Relaxed structures from a DFT study of these cases:
- tricarbonyl(trimethylenemethane)ruthenium adsorbed on a full inhibitor layer of 3-hexyne (bound by hexyne + H* → C6H11*; 3.0 per nm²) on hydroxylated monoclinic ZrO2(-111), with 4.5 bridging OH per nm²
- the reaction O-H* + Ru(tmm)(CO)3 → O-Ru(CO)3(tmm·H)* (Ru(tmm)(CO)3 = tricarbonyl(trimethylenemethane)ruthenium) at a full inhibitor layer of 3-hexyne (bound by hexyne + H* → C6H11*; 3.0 per nm²) on hydroxylated monoclinic ZrO2(-111), with 4.5 bridging OH per nm²
- the reaction Ru(tmm)(CO)3 → Ru(tmm)(CO)2* + CO (Ru(tmm)(CO)3 = tricarbonyl(trimethylenemethane)ruthenium) at a full inhibitor layer of 3-hexyne (bound by hexyne + H* → C6H11*; 3.0 per nm²) on hydroxylated monoclinic ZrO2(-111), with 4.5 bridging OH per nm²
- tricarbonyl(trimethylenemethane)ruthenium adsorbed on a full inhibitor layer of 3-hexyne (bound by hexyne + H* → C6H11*; 3.0 per nm²), less one molecule per cell, on hydroxylated monoclinic ZrO2(-111), with 4.5 bridging OH per nm²
- the reaction O-H* + Ru(tmm)(CO)3 → O-Ru(CO)3(tmm·H)* (Ru(tmm)(CO)3 = tricarbonyl(trimethylenemethane)ruthenium) at a full inhibitor layer of 3-hexyne (bound by hexyne + H* → C6H11*; 3.0 per nm²), less one molecule per cell, on hydroxylated monoclinic ZrO2(-111), with 4.5 bridging OH per nm²
- the reaction Ru(tmm)(CO)3 → Ru(tmm)(CO)2* + CO (Ru(tmm)(CO)3 = tricarbonyl(trimethylenemethane)ruthenium) at a full inhibitor layer of 3-hexyne (bound by hexyne + H* → C6H11*; 3.0 per nm²), less one molecule per cell, on hydroxylated monoclinic ZrO2(-111), with 4.5 bridging OH per nm²

They can include metastable forms and reference structures, such as a clean host or a free molecule. Learned potentials proposed many of the starting structures, and made any amorphous part.

A slab (C31H58O81RuZr36), relaxed in r2SCAN+rVV10 with the first 45 atoms held:
207
Lattice="11.9703 0 0 -4.9808 11.1149 0 0 0 32.5" pbc="T T F"
H 0.136 2.003 6.001
H 6.455 5.707 6.001
H 0.808 9.414 6
H 7.439 2.711 6.131
H 1.79 6.416 6.131
H -3.862 10.115 6.135
O -0.314 2.757 6.399
O 6.005 6.461 6.4
O 0.357 10.167 6.4
O 7.946 3.331 6.665
O 2.297 7.037 6.664
O -3.355 10.739 6.665
O 10.665 0.424 7.316
O 5.014 4.129 7.315
O -0.636 7.834 7.316
O 4.149 0.677 7.63
O 8.146 0.699 7.563
Zr 9.684 2.355 7.648
O -1.501 4.382 7.631
O 2.496 4.404 7.561
Zr 4.033 6.059 7.648
O -3.155 8.109 7.562
O 4.819 8.087 7.63
Zr -1.617 9.764 7.648
Zr 3.741 2.632 8.046
Zr -1.91 6.337 8.046
Zr 4.411 10.042 8.046
Zr 6.226 0.108 8.101
Zr 0.575 3.813 8.1
Zr 6.894 7.518 8.101
O 1.751 2.014 8.175
O 8.07 5.719 8.178
O 2.42 9.424 8.178
Zr 0.501 0.4 8.405
Zr 6.821 4.106 8.405
Zr 1.17 7.811 8.405
O 5.89 2.14 8.743
O 0.24 5.845 8.743
O 6.559 9.55 8.743
O -0.659 2.231 9.026
O 5.661 5.936 9.027
O 0.01 9.641 9.027
O 8.57 3.07 9.241
O 2.919 6.775 9.241
O -2.731 10.48 9.241
O 3.796 3.019 9.986
O -1.854 6.71 9.984
O 4.466 10.424 9.982
O 6.678 0.179 10.314
O 1.027 3.892 10.31
O 7.347 7.595 10.307
O 0.244 0.317 10.546
O 6.569 4.022 10.54
O 0.912 7.727 10.539
Zr 5.555 2.036 10.846
Zr 6.223 9.437 10.843
Zr -0.09 5.736 10.851
O 4.255 0.471 11.049
O 4.916 7.867 11.042
O -1.402 4.168 11.061
Zr 6.051 6.034 11.15
Zr -0.265 2.328 11.17
Zr 0.39 9.739 11.172
Zr 8.626 3.536 11.263
Zr 2.963 7.249 11.273
Zr -2.68 10.977 11.265
O 9.747 1.719 11.432
O 4.102 5.445 11.434
O -1.566 9.151 11.404
Zr 8.417 0.147 11.571
Zr 2.769 3.875 11.583
Zr -2.869 7.575 11.566
O 1.808 1.88 11.888
O 8.132 5.557 11.877
O 2.449 9.261 11.9
O 7.3 1.987 12.083
O 1.649 5.703 12.08
O -3.999 9.401 12.075
O 4.57 2.961 12.429
O -1.084 6.678 12.427
O 5.163 10.267 12.426
O -0.185 2.821 13.174
O 6.167 6.535 13.173
O 0.425 10.155 13.213
O -2.309 11.059 13.428
O 8.949 3.645 13.486
O 3.294 7.336 13.496
O 8.081 0.03 13.681
O 2.475 3.782 13.687
O -3.191 7.476 13.667
O 0.199 0.191 14.047
Zr 7.877 5.467 14.016
Zr 1.515 1.752 14.056
Zr 2.185 9.17 14.059
Zr 7.716 2.021 14.332
Zr -3.575 9.504 14.271
Zr 4.58 3.321 14.372
O 6.603 3.883 14.367
Zr 2.061 5.738 14.396
Zr -1.085 7.014 14.383
O 0.932 7.586 14.438
Zr 5.233 10.711 14.355
O 5.738 1.479 14.648
O 0.067 5.178 14.551
Zr -1.258 3.596 14.726
Zr 5.065 7.299 14.707
O 6.471 8.936 14.737
O 9.811 1.577 14.759
Zr -0.63 10.995 14.784
O 4.208 5.348 14.889
O -1.554 8.993 14.926
O 3.32 1.81 15.076
O -2.332 5.488 15.112
O 3.979 9.145 15.146
O 0.413 2.606 15.722
O 1.14 10.074 15.749
O 6.876 6.325 15.751
O -3.265 10.698 16.047
H 1.649 10.695 16.286
O 7.814 1.989 16.44
O 2.012 5.618 16.405
H 0.893 3.002 16.466
H 6.477 4.089 16.755
C 6.123 6.173 16.845
H 8.824 4.283 16.921
H 3.578 1.073 16.995
H 5.85 8.251 16.972
C -2.459 10.387 17.048
C 8.941 2.203 17.096
H 0.815 7.794 17.084
H -3.214 8.391 17.108
H 9.148 0.098 17.203
C 9.462 3.46 17.228
H -0.531 6.66 17.326
C 5.486 7.283 17.318
C 3.572 0.067 17.405
H 10.67 0.988 17.412
H 2.823 3.38 17.364
H 4.887 4.536 17.383
C 5.953 4.789 17.407
H -0.676 4.514 17.599
C 9.605 0.977 17.674
C 1.877 5.225 17.658
C 0.285 7.197 17.827
C -2.831 9.146 17.805
H 5.99 1.274 18.003
C -1.347 3.813 18.11
C 2.333 4.026 18.094
H 3.608 7.873 18.07
H -0.738 2.927 18.294
H -1.963 8.72 18.303
H 7.195 9.942 18.348
C 4.463 7.277 18.406
H 0.141 10.061 18.357
H 4.091 6.261 18.549
H -0.174 7.881 18.54
C 1.202 6.233 18.562
C -0.496 10.923 18.569
C 6.479 4.646 18.838
C -3.91 9.487 18.836
C 5.353 1.028 18.858
H 7.463 5.104 18.941
H 2.177 1.458 19.042
H 4.727 1.9 19.063
H 6.578 3.59 19.091
H 1.971 6.807 19.089
C 9.441 0.875 19.193
H -2.175 5.453 19.277
H 0.644 5.71 19.34
C -1.772 4.45 19.437
H 7.731 8.589 19.356
O 2.346 9.544 19.411
H 8.391 0.957 19.475
C 2.365 3.568 19.521
H -1.073 10.669 19.469
H 0.684 2.187 19.623
H 5.811 5.11 19.564
H 5.265 8.887 19.629
H -3.532 10.196 19.577
H 4.831 11.03 19.556
H 5.998 0.875 19.725
H 9.992 1.663 19.705
C 4.967 7.844 19.734
C 1.769 2.179 19.754
H 3.411 3.55 19.864
H 9.422 3.856 19.923
H -0.929 4.536 20.128
H 5.831 7.287 20.1
H 1.868 4.296 20.168
C 1.763 9.272 20.357
H 4.185 7.797 20.495
H 1.984 1.819 20.764
O -1.776 7.778 20.819
C -0.789 8.195 21.223
H 2.686 6.646 21.789
Ru 0.846 8.835 21.977
H 1.054 6.007 22.339
C 1.77 6.82 22.341
C 0.223 10.61 22.317
O 4.829 0.553 22.541
H 3.587 8.732 22.781
C 2.65 8.85 23.31
C 1.791 7.716 23.456
C 0.512 7.997 24.03
H -0.227 7.206 24.067
H 2.625 9.622 24.069
H 0.441 8.752 24.803

A slab (C31H58O81RuZr36), relaxed in r2SCAN+rVV10 with the first 45 atoms held:
207
Lattice="11.9703 0 0 -4.9808 11.1149 0 0 0 32.5" pbc="T T F"
H 0.136 2.003 6.001
H 6.455 5.707 6.001
H 0.808 9.414 6
H 7.439 2.711 6.131
H 1.79 6.416 6.131
H -3.862 10.115 6.135
O -0.314 2.757 6.399
O 6.005 6.461 6.4
O 0.357 10.167 6.4
O 7.946 3.331 6.665
O 2.297 7.037 6.664
O -3.355 10.739 6.665
O 10.665 0.424 7.316
O 5.014 4.129 7.315
O -0.636 7.834 7.316
O 4.149 0.677 7.63
O 8.146 0.699 7.563
Zr 9.684 2.355 7.648
O -1.501 4.382 7.631
O 2.496 4.404 7.561
Zr 4.033 6.059 7.648
O -3.155 8.109 7.562
O 4.819 8.087 7.63
Zr -1.617 9.764 7.648
Zr 3.741 2.632 8.046
Zr -1.91 6.337 8.046
Zr 4.411 10.042 8.046
Zr 6.226 0.108 8.101
Zr 0.575 3.813 8.1
Zr 6.894 7.518 8.101
O 1.751 2.014 8.175
O 8.07 5.719 8.178
O 2.42 9.424 8.178
Zr 0.501 0.4 8.405
Zr 6.821 4.106 8.405
Zr 1.17 7.811 8.405
O 5.89 2.14 8.743
O 0.24 5.845 8.743
O 6.559 9.55 8.743
O -0.659 2.231 9.026
O 5.661 5.936 9.027
O 0.01 9.641 9.027
O 8.57 3.07 9.241
O 2.919 6.775 9.241
O -2.731 10.48 9.241
O 3.796 3.018 9.986
O -1.854 6.711 9.984
O 4.465 10.424 9.982
O 6.678 0.179 10.314
O 1.027 3.891 10.31
O 7.346 7.594 10.307
O 0.244 0.317 10.545
O 6.569 4.022 10.54
O 0.912 7.727 10.539
Zr 5.556 2.035 10.847
Zr 6.222 9.438 10.843
Zr -0.09 5.736 10.851
O 4.916 7.868 11.043
O 4.255 0.471 11.052
O -1.402 4.168 11.06
Zr 6.051 6.034 11.15
Zr -0.265 2.328 11.169
Zr 0.391 9.739 11.172
Zr 8.626 3.535 11.263
Zr 2.964 7.249 11.273
Zr -2.68 10.976 11.266
O 9.747 1.719 11.432
O 4.101 5.445 11.433
O -1.566 9.151 11.405
Zr 8.417 0.148 11.572
Zr 2.77 3.876 11.583
Zr -2.869 7.576 11.565
O 1.807 1.879 11.889
O 8.133 5.556 11.876
O 2.45 9.262 11.9
O 7.299 1.986 12.085
O 1.649 5.703 12.08
O -4 9.401 12.073
O 4.57 2.961 12.43
O -1.084 6.678 12.426
O 5.164 10.271 12.426
O -0.187 2.822 13.173
O 6.167 6.53 13.172
O 0.427 10.155 13.213
O -2.312 11.058 13.433
O 8.949 3.642 13.487
O 3.295 7.337 13.496
O 8.083 0.031 13.681
O 2.474 3.781 13.688
O -3.192 7.476 13.665
Zr 7.877 5.465 14.015
O 0.199 0.191 14.055
Zr 1.512 1.754 14.054
Zr 2.186 9.17 14.06
Zr 7.718 2.02 14.337
Zr -3.576 9.502 14.273
Zr 4.58 3.319 14.373
O 6.604 3.88 14.37
Zr 2.064 5.738 14.397
Zr -1.083 7.016 14.38
O 0.934 7.586 14.437
Zr 5.232 10.71 14.357
O 0.07 5.178 14.557
O 5.738 1.478 14.651
Zr -1.258 3.597 14.726
Zr 5.066 7.299 14.705
O 6.467 8.931 14.727
O 9.811 1.577 14.768
Zr -0.627 10.994 14.783
O 4.209 5.345 14.885
O -1.552 8.992 14.924
O 3.316 1.807 15.077
O -2.33 5.491 15.107
O 3.978 9.146 15.148
O 0.408 2.605 15.725
O 1.141 10.073 15.749
O 6.876 6.32 15.751
O -3.29 10.655 16.07
H 1.652 10.685 16.294
O 7.812 1.978 16.446
O 2.024 5.623 16.407
H 0.889 3.011 16.463
H 6.474 4.085 16.759
C 6.119 6.169 16.842
H 8.776 4.295 16.885
H 3.535 1.057 16.981
H 5.856 8.248 16.972
C 8.929 2.224 17.108
H 0.865 7.816 17.114
H -3.184 8.347 17.133
C -2.465 10.355 17.058
C 9.428 3.493 17.216
H 9.164 0.125 17.277
H 2.789 3.358 17.339
H -0.5 6.706 17.341
C 5.487 7.281 17.316
C 3.557 0.054 17.396
H 4.873 4.532 17.359
C 5.939 4.785 17.402
H 10.674 1.04 17.454
H -0.728 4.586 17.554
C 9.61 1.023 17.721
C 1.877 5.216 17.655
C 0.325 7.219 17.85
C -2.808 9.112 17.824
H 5.965 1.295 17.914
C -1.391 3.896 18.09
C 2.303 4.001 18.076
H 3.607 7.864 18.062
H -0.77 3.027 18.312
H -1.928 8.706 18.318
C 4.465 7.276 18.403
H 7.211 9.88 18.38
H 0.145 10.077 18.351
C 1.224 6.228 18.571
H 4.099 6.258 18.553
H -0.121 7.901 18.572
C -0.492 10.941 18.552
C 5.352 1.059 18.789
C 6.439 4.642 18.842
C -3.883 9.44 18.863
H 2.154 1.409 18.99
H 4.723 1.93 18.993
H 7.41 5.121 18.968
H 6.556 3.586 19.089
H 2.009 6.78 19.098
C 9.454 0.965 19.243
H -2.256 5.567 19.185
O 2.422 9.655 19.222
H 0.661 5.708 19.346
C -1.835 4.578 19.388
H 7.775 8.539 19.39
H 8.402 1.035 19.525
H 0.633 2.122 19.509
C 2.306 3.518 19.495
H -1.051 10.709 19.469
H 9.847 0.025 19.634
H 6.022 0.928 19.64
H 5.747 5.085 19.559
H 5.254 8.9 19.615
H -3.509 10.156 19.598
H 9.989 1.781 19.728
C 1.711 2.122 19.688
C 4.968 7.853 19.727
H 3.343 3.499 19.863
H 9.367 3.989 19.893
H 1.793 4.23 20.144
H -1 4.708 20.08
H 5.841 7.307 20.086
C 1.937 9.346 20.211
H 4.196 7.798 20.498
H 1.881 1.758 20.704
O -1.61 8.053 20.949
C -0.558 8.362 21.281
Ru 1.168 8.898 21.904
H 6.133 0.646 21.965
C 1.896 7.136 22.031
O 2.343 6.088 22.143
C 0.625 10.991 22.514
H 4.542 0.03 22.644
H 3.274 10.691 22.617
C 2.703 9.947 23.158
C 1.341 10.232 23.491
H 3.269 9.284 23.8
C 0.615 9.141 24.063
H -0.448 9.256 24.234
H 1.133 8.46 24.727

A slab (C31H58O81RuZr36), relaxed in r2SCAN+rVV10 with the first 45 atoms held:
207
Lattice="11.9703 0 0 -4.9808 11.1149 0 0 0 32.5" pbc="T T F"
H 0.136 2.003 6.001
H 6.455 5.707 6.001
H 0.808 9.414 6
H 7.439 2.711 6.131
H 1.79 6.416 6.131
H -3.862 10.115 6.135
O -0.314 2.757 6.399
O 6.005 6.461 6.4
O 0.357 10.167 6.4
O 7.946 3.331 6.665
O 2.297 7.037 6.664
O -3.355 10.739 6.665
O 10.665 0.424 7.316
O 5.014 4.129 7.315
O -0.636 7.834 7.316
O 4.149 0.677 7.63
O 8.146 0.699 7.563
Zr 9.684 2.355 7.648
O -1.501 4.382 7.631
O 2.496 4.404 7.561
Zr 4.033 6.059 7.648
O -3.155 8.109 7.562
O 4.819 8.087 7.63
Zr -1.617 9.764 7.648
Zr 3.741 2.632 8.046
Zr -1.91 6.337 8.046
Zr 4.411 10.042 8.046
Zr 6.226 0.108 8.101
Zr 0.575 3.813 8.1
Zr 6.894 7.518 8.101
O 1.751 2.014 8.175
O 8.07 5.719 8.178
O 2.42 9.424 8.178
Zr 0.501 0.4 8.405
Zr 6.821 4.106 8.405
Zr 1.17 7.811 8.405
O 5.89 2.14 8.743
O 0.24 5.845 8.743
O 6.559 9.55 8.743
O -0.659 2.231 9.026
O 5.661 5.936 9.027
O 0.01 9.641 9.027
O 8.57 3.07 9.241
O 2.919 6.775 9.241
O -2.731 10.48 9.241
O 3.796 3.023 9.985
O -1.851 6.716 9.983
O 4.467 10.429 9.981
O 6.678 0.18 10.312
O 1.027 3.891 10.309
O 7.347 7.594 10.308
O 0.244 0.317 10.546
O 6.568 4.023 10.54
O 0.911 7.729 10.539
Zr 5.556 2.036 10.844
Zr 6.223 9.438 10.843
Zr -0.092 5.736 10.851
O 4.253 0.471 11.041
O -1.404 4.166 11.046
O 4.915 7.869 11.034
Zr -0.266 2.329 11.168
Zr 6.049 6.036 11.152
Zr 0.391 9.741 11.173
Zr 8.626 3.537 11.265
Zr 2.963 7.253 11.27
Zr -2.68 10.976 11.267
O 9.75 1.72 11.437
O 4.101 5.447 11.437
O -1.56 9.146 11.415
Zr 8.417 0.15 11.571
Zr 2.768 3.876 11.582
Zr -2.869 7.572 11.567
O 1.809 1.881 11.887
O 8.131 5.558 11.876
O 2.448 9.268 11.898
O 7.3 1.987 12.082
O 1.649 5.704 12.073
O -3.998 9.398 12.073
O 4.567 2.958 12.426
O -1.098 6.645 12.437
O 5.159 10.265 12.425
O -0.176 2.853 13.168
O 6.167 6.543 13.174
O 0.435 10.195 13.211
O -2.305 11.052 13.425
O 8.956 3.644 13.484
O 3.311 7.345 13.492
O 8.09 0.04 13.684
O 2.474 3.797 13.693
O -3.186 7.479 13.67
O 0.198 0.197 14.022
Zr 7.883 5.468 14.013
Zr 1.513 1.753 14.05
Zr 2.191 9.18 14.057
Zr 7.724 2.03 14.34
O 6.603 3.893 14.349
O 0.92 7.597 14.326
Zr -3.57 9.504 14.272
Zr 4.588 3.324 14.364
Zr 2.082 5.764 14.38
Zr -1.08 7.017 14.389
Zr 5.237 10.717 14.353
O 0.099 5.189 14.649
O 5.749 1.488 14.676
Zr -1.243 3.597 14.734
Zr 5.072 7.305 14.715
O 6.471 8.946 14.738
O 9.823 1.584 14.772
Zr -0.625 11.001 14.78
O 4.21 5.342 14.893
O -1.551 8.993 14.94
O 3.325 1.808 15.047
O -2.329 5.478 15.109
O 3.98 9.152 15.147
O 0.418 2.588 15.721
O 6.89 6.35 15.743
O 1.11 10.028 15.742
O -3.277 10.699 16.036
O 7.862 2.122 16.431
H 0.912 3.058 16.416
O 2.08 5.973 16.403
H 1.602 10.516 16.41
H 6.558 4.109 16.771
C 6.153 6.188 16.847
H 3.474 1.173 16.965
H 2.846 3.594 17.01
H 9.001 4.341 17.001
H 5.819 8.258 16.972
C 8.98 2.254 17.123
C -2.502 10.461 17.085
H 9.067 0.136 17.182
H -3.152 8.431 17.223
C 9.57 3.47 17.313
C 5.489 7.28 17.323
H 0.523 7.829 17.271
C 3.477 0.2 17.444
C 6.042 4.809 17.429
H 10.627 0.934 17.452
H 4.984 4.525 17.458
H -0.687 6.546 17.492
C 1.871 5.362 17.554
C 9.557 0.976 17.687
C 2.28 4.091 17.798
H -0.515 4.37 17.789
H 6.154 0.942 17.851
C -2.871 9.253 17.892
C 0.1 7.125 17.99
H 3.581 7.779 18.041
H 7.069 9.946 18.219
C -1.26 3.719 18.257
C 4.459 7.239 18.403
H 5.031 2.107 18.513
H -0.73 2.786 18.459
H -2.026 8.919 18.493
C 1.168 6.211 18.582
H 4.135 6.207 18.557
C 4.321 0.078 18.676
C 5.444 1.107 18.664
C 6.64 4.723 18.836
H -0.38 7.698 18.787
C -4.046 9.605 18.808
H -0.251 10.183 18.764
H 2.202 2.285 18.915
H 7.621 5.197 18.87
O 2.252 9.592 18.907
C 2.14 3.362 19.105
H 6.769 3.678 19.124
H 1.924 6.831 19.077
C 9.349 0.844 19.198
H 8.294 0.963 19.45
H -2.069 5.388 19.393
H 0.746 5.578 19.363
H 7.615 8.736 19.389
H 1.149 3.532 19.536
H -3.771 10.403 19.502
H 4.689 10.974 19.543
H 3.71 0.236 19.577
H 5.995 1.113 19.607
C -1.71 4.37 19.569
H 6.002 5.207 19.576
H 5.155 8.903 19.619
H 9.916 1.595 19.747
C 4.903 7.847 19.732
H 4.201 3.568 19.787
H 9.442 3.81 20.026
C 1.892 9.441 19.983
H 5.786 7.34 20.128
C 3.19 3.753 20.151
H -0.892 4.428 20.292
H 3.115 4.815 20.394
H 4.109 7.771 20.479
H 3.055 3.188 21.078
O -1.685 9.199 21.354
C -0.55 9.23 21.494
H 7.177 0.874 21.685
Ru 1.338 9.262 21.805
C 1.512 7.365 21.962
O 1.617 6.235 22.116
H 3.97 10.334 22.06
C 6.538 0.312 22.355
H 5.607 0.788 22.637
C 3.303 9.808 22.733
H 3.746 9.011 23.317
C 2.166 10.5 23.258
C 1.253 9.69 24.002
H 0.316 10.125 24.327
H 1.647 8.891 24.618

A slab (C31H58O81RuZr36), relaxed in r2SCAN+rVV10 with the first 45 atoms held:
207
Lattice="11.9703 0 0 -4.9808 11.1149 0 0 0 32.5" pbc="T T F"
H 0.136 2.003 6.001
H 6.455 5.707 6.001
H 0.808 9.414 6
H 7.439 2.711 6.131
H 1.79 6.416 6.131
H -3.862 10.115 6.135
O -0.314 2.757 6.399
O 6.005 6.461 6.4
O 0.357 10.167 6.4
O 7.946 3.331 6.665
O 2.297 7.037 6.664
O -3.355 10.739 6.665
O 10.665 0.424 7.316
O 5.014 4.129 7.315
O -0.636 7.834 7.316
O 4.149 0.677 7.63
O 8.146 0.699 7.563
Zr 9.684 2.355 7.648
O -1.501 4.382 7.631
O 2.496 4.404 7.561
Zr 4.033 6.059 7.648
O -3.155 8.109 7.562
O 4.819 8.087 7.63
Zr -1.617 9.764 7.648
Zr 3.741 2.632 8.046
Zr -1.91 6.337 8.046
Zr 4.411 10.042 8.046
Zr 6.226 0.108 8.101
Zr 0.575 3.813 8.1
Zr 6.894 7.518 8.101
O 1.751 2.014 8.175
O 8.07 5.719 8.178
O 2.42 9.424 8.178
Zr 0.501 0.4 8.405
Zr 6.821 4.106 8.405
Zr 1.17 7.811 8.405
O 5.89 2.14 8.743
O 0.24 5.845 8.743
O 6.559 9.55 8.743
O -0.659 2.231 9.026
O 5.661 5.936 9.027
O 0.01 9.641 9.027
O 8.57 3.07 9.241
O 2.919 6.775 9.241
O -2.731 10.48 9.241
O 3.787 3.009 9.984
O -1.869 6.674 9.987
O 4.458 10.411 9.992
O 6.674 0.173 10.306
O 1.014 3.878 10.321
O 7.344 7.587 10.311
O 0.249 0.322 10.537
O 6.564 4.016 10.538
O 0.918 7.728 10.535
Zr 5.551 2.029 10.855
Zr -0.095 5.734 10.858
Zr 6.216 9.448 10.858
O 4.255 0.464 11.085
Zr 6.063 6.027 11.146
O 4.931 7.884 11.107
Zr -0.274 2.326 11.171
O -1.386 4.153 11.17
Zr 0.407 9.729 11.157
Zr -2.671 10.924 11.232
Zr 8.604 3.514 11.289
Zr 2.965 7.251 11.269
O 9.743 1.731 11.4
O 4.097 5.454 11.387
O -1.566 9.134 11.364
Zr 8.413 0.168 11.59
Zr 2.786 3.904 11.575
Zr -2.876 7.563 11.579
O 1.834 1.844 11.862
O 8.132 5.53 11.892
O 2.483 9.265 11.894
O 7.284 1.971 12.079
O 1.662 5.711 12.058
O -3.998 9.407 12.069
O 4.567 3.012 12.423
O -1.086 6.695 12.406
O 5.25 10.429 12.442
O 6.11 6.395 13.173
O 0.431 10.106 13.167
O -0.165 2.617 13.268
O 8.832 3.551 13.522
O 3.29 7.325 13.499
O -2.368 11.013 13.462
O 8.081 0.033 13.685
O 2.444 3.757 13.682
O -3.229 7.426 13.656
Zr 1.599 1.691 13.925
Zr 7.827 5.399 14.034
Zr 2.179 9.158 14.047
Zr 4.548 3.307 14.384
O 0.093 5.139 14.441
Zr 2.041 5.756 14.431
Zr -1.092 6.975 14.369
O 0.915 7.588 14.388
Zr -3.589 9.411 14.353
Zr 5.224 10.722 14.402
O 5.653 1.425 14.458
Zr 7.656 1.959 14.506
O 6.396 8.885 14.455
O 0.305 0.21 14.578
O 6.558 3.812 14.558
Zr -1.297 3.582 14.723
Zr 5.05 7.287 14.685
Zr -0.605 10.938 14.74
O -1.518 8.963 14.786
O 4.182 5.315 14.927
O 9.707 1.555 14.965
O -2.354 5.445 15.044
O 3.268 1.801 15.121
O 3.983 9.171 15.147
O 6.858 6.379 15.689
O 1.121 10.087 15.7
H 1.623 10.849 16.077
H 2.558 0.398 16.412
O 2.071 6.009 16.417
O 7.328 1.253 16.519
O -0.65 3.29 16.518
O -3.554 9.334 16.459
O 8.356 3.693 16.63
H 6.262 8.601 16.673
C 6.259 6.527 16.877
O -0.748 6.467 16.961
C -1.868 10.817 17.03
H 6.273 4.439 17.141
H 4.994 0.737 17.188
H 0.986 1.652 17.236
C 5.856 7.769 17.235
H 0.94 8.013 17.195
C -2.579 9.67 17.266
H 11.431 0.781 17.39
C 9.078 3.744 17.518
H 2.884 10.2 17.463
C -0.853 5.525 17.604
C 6.038 5.323 17.73
C 2.129 6.341 17.706
C 4.196 0.35 17.84
C 7.571 1.114 17.832
C 0.329 1.148 17.938
H 3.207 2.249 17.949
H 2.434 8.413 17.934
H 4.341 10.997 17.919
H 4.98 5.266 17.997
C 1.596 7.718 18.012
H 3.035 4.558 18.197
H 4.288 8.723 18.209
C 3.274 10.929 18.178
H 6.549 2.835 18.32
H -3.03 7.897 18.302
H -1.324 8.313 18.271
H 0.871 0.297 18.356
C -2.323 8.725 18.405
Ru -1.234 3.877 18.457
C 5.135 8.104 18.487
H -0.273 10.737 18.476
C 3.689 1.548 18.634
C 2.669 5.496 18.606
C 7.147 2.03 18.735
H 7.937 5.628 18.744
H 1.578 3.406 18.801
C 6.894 5.423 18.991
H 4.723 7.212 18.956
H 6.335 9.83 19.026
C -0.062 2.045 19.061
H 4.509 2.066 19.128
H 10.004 1.108 19.29
C 0.887 7.913 19.35
H 2.952 1.257 19.386
C 0.692 3.201 19.376
H 0.403 8.889 19.374
H 0.118 7.153 19.514
C 6.015 8.882 19.465
H 6.857 4.508 19.576
H 6.553 6.233 19.633
H 3.16 9.312 19.622
C 3.069 10.394 19.596
C 10.655 1.887 19.652
H 6.916 8.321 19.712
C -2.42 9.342 19.801
H -3.373 9.852 19.952
H -1.627 10.067 19.983
H 2.071 10.641 19.954
C -1.8 4.642 20.067
C 2.807 5.676 20.093
C 7.43 2.123 20.207
H 1.56 7.875 20.202
H 4.696 4.636 20.273
H 3.22 6.662 20.336
H 3.793 10.778 20.312
H 7.86 3.111 20.414
H 0.684 3.591 20.388
H 5.485 9.098 20.394
H 8.205 1.428 20.502
H 3.291 3.614 20.557
H 1.828 5.645 20.588
H -2.336 8.562 20.562
H 10.466 2.239 20.659
C 3.7 4.613 20.718
H 5.752 0.967 20.983
H 5.47 2.702 20.971
O -2.154 5.172 21.023
C 6.228 1.938 21.136
H 3.809 4.764 21.793
H 6.54 2.004 22.181
